Relaxed surfaces of ZnB12C2 (Imma)

Miller indices refer to the conventional cell with roughly a = 5.6 Å, b = 9.7 Å, c = 7.9 Å. A slab's termination, or an adsorbate's site, needn't be the most stable one. Unless it was free, the lattice is the bulk crystal's, which may come from another functional.

A (101) slab (72 B, 12 C and 6 Zn atoms), relaxed in r2SCAN:
90
Lattice="6.873 0 0 -0.0136 6.873 0 0 0 26.5228" pbc="T T F"
Zn 1.069 4.514 6.135
B 2.531 3.51 7.156
B 0.062 5.975 7.156
C 2.951 0.478 7.345
C 3.902 6.389 7.345
B 6.762 0.725 7.446
B 4.155 3.327 7.446
B 1.456 0.184 7.735
B 3.611 4.893 7.735
B 3.207 1.966 7.796
B 5.39 6.648 7.796
B 2.169 4.464 8.623
B 1.016 5.615 8.623
B 5.815 1.23 8.738
B 0.67 1.541 8.717
B 4.662 2.381 8.738
B 1.881 2.751 8.686
B 4.969 4.11 8.717
B 6.176 5.323 8.686
B 1.469 0.174 9.552
B 3.601 4.905 9.552
B 3.181 1.995 9.652
B 5.419 6.621 9.652
Zn 0.056 3.5 9.856
B 2.496 3.628 10.119
B 0.18 5.94 10.119
B 6.764 0.819 10.168
B 4.249 3.329 10.168
C 2.82 0.577 10.392
C 4.001 6.258 10.392
C 1.738 3.972 11.558
C 0.526 5.182 11.558
Zn 4.823 1.39 11.684
B 2.085 0.91 11.83
B 0.319 1.226 11.796
B 4.655 3.758 11.796
B 4.336 5.523 11.83
B 1.37 2.56 12.3
B 5.987 4.811 12.3
B 3.09 4.37 12.425
B 0.921 6.535 12.425
B 6.779 2.201 13.184
B 5.631 3.347 13.184
B 2.354 0.063 13.339
B 6.454 0.476 13.271
B 2.679 1.788 13.252
B 3.906 3.018 13.271
B 3.488 5.791 13.339
B 5.213 6.119 13.252
B 1.326 2.602 14.098
B 6.029 4.767 14.098
B 3.133 4.326 14.223
B 0.877 6.578 14.223
B 1.941 1.039 14.727
B 0.175 1.354 14.693
B 4.784 3.614 14.693
B 4.465 5.379 14.727
Zn 4.309 0.875 14.839
C 1.721 3.955 14.965
C 0.508 5.165 14.965
C 6.313 1.687 16.131
C 5.118 2.88 16.131
B 2.369 1.445 16.355
B 2.066 3.197 16.404
B 6.623 5.509 16.404
B 4.87 5.809 16.355
Zn 2.19 5.638 16.666
B 5.952 0.269 16.87
B 3.7 2.516 16.87
B 0.791 2.091 16.971
B 5.519 4.232 16.971
B 1.59 0.724 17.806
B 3.317 1.034 17.785
B 2.943 3.814 17.837
B 4.15 5.028 17.806
B 0.365 6.387 17.837
B 4.458 6.756 17.785
B 1.23 3.523 17.9
B 0.077 4.674 17.9
B 5.925 0.298 18.727
B 3.73 2.49 18.727
B 0.804 2.08 18.788
B 5.509 4.244 18.788
B 2.371 1.539 19.076
B 4.964 5.811 19.076
C 6.182 1.786 19.178
C 5.217 2.749 19.178
B 2.184 3.162 19.367
B 6.588 5.627 19.367
Zn 1.177 4.623 20.388

A (010) slab (72 B, 12 C and 6 Zn atoms), relaxed in r2SCAN with the first 32 atoms held:
90
Lattice="5.6225 0 0 0 7.9169 0 0 0 28.5342" pbc="T T F"
Zn 2.811 1.174 11.835
Zn 0 2.784 11.835
B 0 0.128 12.645
B 2.811 3.831 12.645
C 0 4.968 12.695
C 2.811 6.907 12.695
B 1.345 4.372 13.438
B 4.277 4.372 13.438
B 2.811 5.406 13.37
B 0 6.47 13.37
B 1.466 7.503 13.438
B 4.156 7.503 13.438
B 0.904 1.268 13.62
B 4.719 1.268 13.62
B 1.907 2.691 13.62
B 3.715 2.691 13.62
B 1.907 5.226 14.915
B 3.715 5.226 14.915
B 0.904 6.649 14.915
B 4.719 6.649 14.915
B 1.466 0.414 15.096
B 4.156 0.414 15.096
B 1.345 3.545 15.096
B 4.277 3.545 15.096
B 0 1.447 15.164
B 2.811 2.511 15.164
C 2.811 1.01 15.84
C 0 2.949 15.84
B 2.811 4.086 15.889
B 0 7.789 15.889
Zn 0 5.133 16.699
Zn 2.811 6.742 16.699
Zn 0 1.586 6.383
B 0 7.812 7.716
B 2.811 4.138 7.931
C 0 2.908 7.998
C 2.811 1.03 8.277
B 2.811 2.56 8.512
B 1.441 0.382 8.612
B 4.182 0.382 8.612
B 0 1.447 8.624
B 1.311 3.578 8.553
B 4.312 3.578 8.553
B 1.877 5.27 8.715
B 3.746 5.27 8.715
B 0.888 6.632 8.721
B 4.734 6.632 8.721
B 0.907 1.271 10.111
B 4.715 1.271 10.111
B 1.899 2.715 10.07
B 3.723 2.715 10.07
B 1.341 4.398 10.227
B 4.281 4.398 10.227
B 1.458 7.481 10.244
B 4.165 7.481 10.244
B 2.811 5.418 10.275
B 0 6.474 10.278
B 0 0.117 11.04
B 2.811 3.85 11.01
C 0 4.984 10.97
C 2.811 6.904 10.971
B 2.811 4.067 17.524
B 0 7.8 17.494
C 2.811 1.013 17.563
C 0 2.933 17.565
B 1.458 0.436 18.29
B 4.165 0.436 18.29
B 0 1.443 18.257
B 2.811 2.499 18.26
B 1.341 3.519 18.307
B 4.281 3.519 18.307
B 0.907 6.646 18.423
B 4.715 6.646 18.423
B 1.899 5.202 18.464
B 3.723 5.202 18.464
B 0.888 1.285 19.813
B 4.734 1.285 19.813
B 1.877 2.647 19.819
B 3.746 2.647 19.819
B 0 6.469 19.91
B 1.441 7.535 19.923
B 4.182 7.535 19.923
B 1.311 4.339 19.981
B 4.312 4.339 19.981
B 2.811 5.357 20.022
C 2.811 6.886 20.257
C 0 5.009 20.536
B 2.811 3.779 20.603
B 0 0.105 20.819
Zn 0 6.331 22.151

A (001) slab (72 B, 12 C and 6 Zn atoms), relaxed in r2SCAN with the first 37 atoms held:
90
Lattice="5.6225 0 0 0 9.7295 0 0 0 25.8153" pbc="T T F"
B 2.811 0.897 10.928
B 2.811 3.968 10.928
B 1.907 5.512 11.108
B 3.715 5.512 11.108
B 1.907 9.082 11.108
B 3.715 9.082 11.108
Zn 0 7.297 11.201
C 0 1.572 11.366
C 0 3.292 11.366
B 1.345 0.829 11.962
B 4.277 0.829 11.962
B 1.345 4.036 11.962
B 4.277 4.036 11.962
B 2.811 6.487 12.248
B 2.811 8.107 12.248
B 2.811 1.622 12.503
B 2.811 3.242 12.503
B 1.345 5.694 12.789
B 4.277 5.694 12.789
B 1.345 8.9 12.789
B 4.277 8.9 12.789
C 0 6.437 13.385
C 0 8.157 13.385
Zn 0 2.432 13.55
B 1.907 0.648 13.643
B 3.715 0.648 13.643
B 1.907 4.217 13.643
B 3.715 4.217 13.643
B 2.811 5.762 13.823
B 2.811 8.832 13.823
B 0 5.762 14.887
B 0 8.832 14.887
B 0.904 0.648 15.066
B 4.719 0.648 15.066
B 0.904 4.217 15.066
B 4.719 4.217 15.066
Zn 2.811 2.432 15.159
Zn 2.811 3.667 6.278
B 0.935 4.113 7.066
B 4.688 4.113 7.066
B 0 5.486 7.11
B 0.811 0.22 7.304
B 4.811 0.22 7.304
C 2.811 6.466 7.814
C 2.811 7.861 7.911
B 1.474 5.614 7.978
B 4.149 5.614 7.978
B 1.605 8.808 8.118
B 4.017 8.808 8.118
B 0 1.457 8.218
B 0 3.118 8.197
B 0 6.533 8.422
B 0 8.245 8.373
B 1.476 3.948 8.809
B 4.147 3.948 8.809
B 1.508 0.818 8.854
B 4.115 0.818 8.854
C 2.811 3.256 9.448
C 2.811 1.588 9.456
B 0.883 5.48 9.648
B 4.739 5.48 9.648
B 0.904 9.063 9.709
B 4.718 9.063 9.709
B 0 3.924 9.817
B 0 0.861 9.883
Zn 2.811 7.252 9.917
C 2.811 6.483 15.273
C 2.811 8.141 15.308
B 1.516 5.723 15.891
B 4.106 5.723 15.891
B 1.483 8.852 15.934
B 4.14 8.852 15.934
B 0 1.664 16.258
B 0 3.315 16.266
B 0 8.056 16.529
B 0 6.407 16.564
B 1.478 0.802 16.788
B 4.144 0.802 16.788
B 1.513 4.051 16.78
B 4.109 4.051 16.78
C 2.811 1.686 17.061
C 2.811 3.116 17.056
B 0 0.693 17.642
B 0 4.555 17.602
B 1.342 5.576 17.634
B 4.281 5.576 17.634
B 0.915 9.055 17.652
B 4.707 9.055 17.652
B 2.811 6.134 18.161
Zn 2.811 8.312 18.411

A (112) slab (96 B, 16 C and 8 Zn atoms), relaxed in r2SCAN with the first 48 atoms held:
120
Lattice="6.873 0 0 -2.2862 10.2585 0 0 0 26.7365" pbc="T T F"
B 0.918 5.695 10.972
B -0.325 6.99 10.993
B 2.569 6.53 11.091
B 0.502 8.581 11.138
B 2.218 8.242 11.221
B 0.819 0.744 11.57
B 5.925 0.441 11.681
Zn 3.325 0.82 11.689
B 4.785 9.319 11.703
Zn 1.248 3.29 11.976
B 5.521 3.669 11.985
B 4.375 5.05 11.962
B 3.755 3.366 12.095
B 0.069 6.126 12.444
B 1.785 5.788 12.527
B -0.281 7.838 12.574
B 2.612 7.379 12.672
B 1.369 8.673 12.693
B -1.078 5.102 12.955
C 5.192 0.801 13.112
B 3.015 4.688 13.083
C -1.701 8.505 13.081
B 1.228 1.11 13.222
B 4.824 2.408 13.15
B 1.046 7.109 13.514
B 4.322 5.812 13.586
C 3.955 7.419 13.624
B -0.742 3.532 13.654
C 1.688 9.973 13.655
B 3.351 3.118 13.781
B -1.382 9.805 14.044
B 6.534 0.841 14.064
B 2.555 0.381 14.162
B 0.488 2.432 14.21
B 2.205 2.094 14.293
B 5.392 4.853 14.641
B 4.772 3.17 14.774
B 3.625 4.551 14.752
Zn 1.025 4.93 14.76
Zn -1.052 7.399 15.047
B 2.075 9.159 15.034
B 3.222 7.779 15.056
B 1.455 7.476 15.167
B -2.231 10.236 15.515
B -0.295 1.69 15.645
B -0.515 9.898 15.598
B 2.598 1.23 15.743
B 1.356 2.525 15.764
B 3.48 3.16 7.26
B -0.175 4.256 7.332
C 0.417 2.893 7.37
B 5.647 5.415 7.697
C 6.344 1.988 7.816
B 3.234 1.599 7.89
B 1.931 2.873 7.871
B 1.759 5.889 7.876
Zn 0.49 9.725 7.892
B 4.831 2.422 7.995
B 4.529 4.203 8.033
B 2.766 4.547 8.005
Zn 2.612 7.976 8.096
B 0.763 7.027 8.549
B 0.257 5.356 8.623
B -0.993 6.635 8.702
B 6.652 0.868 8.873
B 3.718 9.476 8.996
B -1.434 9.777 9.03
B 2.367 2.024 9.37
B 4.086 1.699 9.466
B 2.016 3.753 9.491
B 4.922 3.312 9.579
B 3.682 4.653 9.592
B 1.227 0.981 9.891
B 5.297 0.578 10.011
C 0.615 4.39 10.027
C 5.183 6.951 10.098
B 4.81 8.525 10.095
B 1.237 7.278 10.181
B 3.351 3.038 10.402
B -0.266 1.692 10.517
C -0.607 3.323 10.525
C 4.003 5.884 10.594
B -0.715 9.669 10.611
B 3.345 9.274 10.715
B 3.515 9.204 16.022
C 5.144 2.335 16.143
B 0.702 8.809 16.126
C 2.881 4.896 16.212
B 2.54 6.527 16.22
B -1.078 5.181 16.335
B 1.036 0.942 16.556
C 3.964 1.268 16.639
B 2.05 9.953 16.642
C 1.659 3.83 16.71
B 3.85 7.642 16.726
B 1.047 7.239 16.845
B 5.465 3.567 17.145
B 0.258 4.466 17.245
B 4.225 4.908 17.158
B 5.06 6.521 17.27
B -0.094 6.196 17.367
B 1.421 8.701 17.707
B 3.142 9.002 17.74
B 2.494 7.351 17.863
B 3.267 1.584 18.035
B 2.017 2.863 18.113
B 1.511 1.193 18.187
Zn 6.535 0.243 18.641
B -0.493 3.673 18.732
B 4.617 4.017 18.704
B 4.315 5.798 18.741
B -0.961 6.621 18.846
Zn -0.503 8.753 18.845
B 0.514 2.331 18.861
B 0.342 5.347 18.866
C 2.803 6.232 18.921
B 3.499 2.805 19.04
B 2.449 3.963 19.405
C 1.856 5.327 19.367
B 5.667 5.059 19.476

A (010) slab (144 B, 24 C and 12 Zn atoms), relaxed in r2SCAN:
180
Lattice="7.9169 0 0 0 11.2449 0 0 0 28.5342" pbc="T T F"
Zn 7.293 9.798 6.387
Zn 4.586 9.905 6.387
B 3.773 8.491 7.728
B 0.185 11.214 7.731
B 3.792 2.811 7.917
B 0.168 5.647 7.913
C 6.884 8.492 8.028
C 4.993 11.211 8.031
C 6.913 2.801 8.238
C 4.963 5.655 8.235
B 4.349 1.306 8.528
B 5.38 2.806 8.503
B 6.496 5.647 8.498
B 7.524 7.151 8.528
B 5.383 8.461 8.514
B 6.493 11.242 8.518
B 7.556 1.438 8.565
B 7.553 4.167 8.575
B 4.326 4.289 8.583
B 4.317 7.019 8.555
B 1.3 0.889 8.731
B 2.655 1.888 8.711
B 2.652 3.728 8.736
B 1.312 4.731 8.732
B 1.301 6.571 8.711
B 2.655 7.572 8.724
B 7.539 9.788 8.669
B 4.339 9.915 8.673
B 2.658 9.353 8.765
B 1.304 10.353 8.763
B 6.656 4.728 10.049
B 6.66 6.551 10.049
B 6.656 0.916 10.064
B 5.215 1.9 10.052
B 5.225 3.723 10.057
B 5.219 7.543 10.05
B 5.215 9.341 10.104
B 6.66 10.363 10.099
B 3.532 1.348 10.229
B 0.441 1.472 10.234
B 0.442 4.172 10.238
B 3.524 4.286 10.245
B 3.509 6.989 10.221
B 0.42 7.113 10.232
B 1.453 0.01 10.296
B 2.507 2.808 10.284
B 1.453 5.651 10.28
B 2.504 8.45 10.294
B 0.436 9.807 10.258
B 3.529 9.899 10.265
C 2.938 0.011 10.991
B 7.803 0.033 11.042
C 1.016 2.824 10.964
B 4.094 2.822 11.001
C 2.944 5.628 10.961
B 7.782 5.637 10.994
C 1.018 8.442 10.988
B 4.072 8.428 11.036
Zn 5.081 0.056 11.774
Zn 5.13 5.949 11.821
Zn 6.804 8.724 11.806
Zn 6.728 2.863 11.866
B 4.094 2.814 12.635
B 7.779 5.625 12.627
C 2.945 0.009 12.702
B 7.788 0.02 12.661
C 1.012 2.816 12.688
C 2.948 5.623 12.688
C 1.012 8.434 12.701
B 4.089 8.428 12.654
B 1.448 0.012 13.38
B 3.542 1.349 13.444
B 0.41 1.475 13.448
B 2.514 2.815 13.364
B 0.417 4.158 13.429
B 3.554 4.281 13.426
B 1.445 5.627 13.354
B 0.403 7.092 13.428
B 2.509 8.44 13.371
B 3.552 9.907 13.435
B 3.532 6.968 13.452
B 0.425 9.787 13.454
B 6.644 0.901 13.632
B 5.221 1.898 13.63
B 5.232 3.706 13.619
B 6.65 4.703 13.611
B 6.639 6.512 13.611
B 5.22 7.523 13.63
B 5.236 9.329 13.616
B 6.658 10.342 13.635
B 1.267 0.919 14.923
B 2.685 1.916 14.915
B 2.695 3.724 14.904
B 1.273 4.722 14.902
B 1.259 6.526 14.899
B 2.681 7.539 14.918
B 2.697 9.345 14.904
B 1.278 10.355 14.923
B 4.363 1.341 15.109
B 7.499 1.464 15.105
B 7.507 4.148 15.086
B 4.375 4.274 15.09
B 4.365 6.961 15.099
B 7.492 7.08 15.08
B 7.514 9.776 15.106
B 4.385 9.899 15.082
B 5.403 2.807 15.17
B 6.469 5.611 15.154
B 5.408 8.428 15.163
B 6.471 11.24 15.18
C 4.969 -0.001 15.847
C 6.905 2.807 15.846
C 4.972 5.614 15.832
C 6.905 8.433 15.833
B 3.823 2.808 15.899
B 0.129 5.602 15.874
B 3.828 8.439 15.88
B 0.138 11.242 15.907
Zn 1.189 2.759 16.668
Zn 1.113 8.144 16.728
Zn 2.787 10.918 16.713
Zn 2.836 5.567 16.76
B 3.823 2.801 17.534
B 0.114 5.59 17.493
C 4.979 5.611 17.543
B 3.845 8.439 17.499
C 6.899 8.425 17.546
B 0.135 11.23 17.54
C 6.901 2.799 17.571
C 4.973 11.239 17.574
B 6.464 5.612 18.238
B 5.413 8.417 18.24
B 4.393 1.337 18.29
B 7.475 1.45 18.296
B 5.41 2.814 18.251
B 7.476 4.151 18.3
B 4.385 4.275 18.305
B 4.388 6.969 18.269
B 7.48 7.06 18.277
B 7.497 9.754 18.302
B 4.408 9.879 18.314
B 6.464 11.216 18.254
B 1.257 6.504 18.435
B 2.702 7.527 18.43
B 1.261 0.895 18.486
B 2.692 1.899 18.478
B 2.701 3.722 18.483
B 1.261 4.707 18.47
B 2.697 9.324 18.484
B 1.257 10.316 18.485
B 6.605 0.892 19.802
B 5.265 1.895 19.798
B 5.262 3.735 19.823
B 6.617 4.733 19.803
B 6.613 6.514 19.771
B 5.259 7.514 19.769
B 5.262 9.295 19.811
B 6.616 10.296 19.823
B 3.578 6.952 19.861
B 0.378 7.079 19.865
B 3.591 1.333 19.952
B 0.363 1.456 19.959
B 2.536 2.816 20.031
B 0.361 4.185 19.969
B 3.568 4.317 20.006
B 1.424 5.625 20.016
B 2.534 8.406 20.02
B 0.393 9.716 20.006
B 3.6 9.849 19.98
B 1.421 11.22 20.036
C 1.004 2.821 20.296
C 2.954 11.213 20.299
C 2.924 5.657 20.503
C 1.033 8.375 20.506
B 4.125 2.812 20.617
B 7.749 11.22 20.621
B 7.732 5.653 20.803
B 4.144 8.377 20.806
Zn 3.331 6.963 22.147
Zn 0.624 7.069 22.147
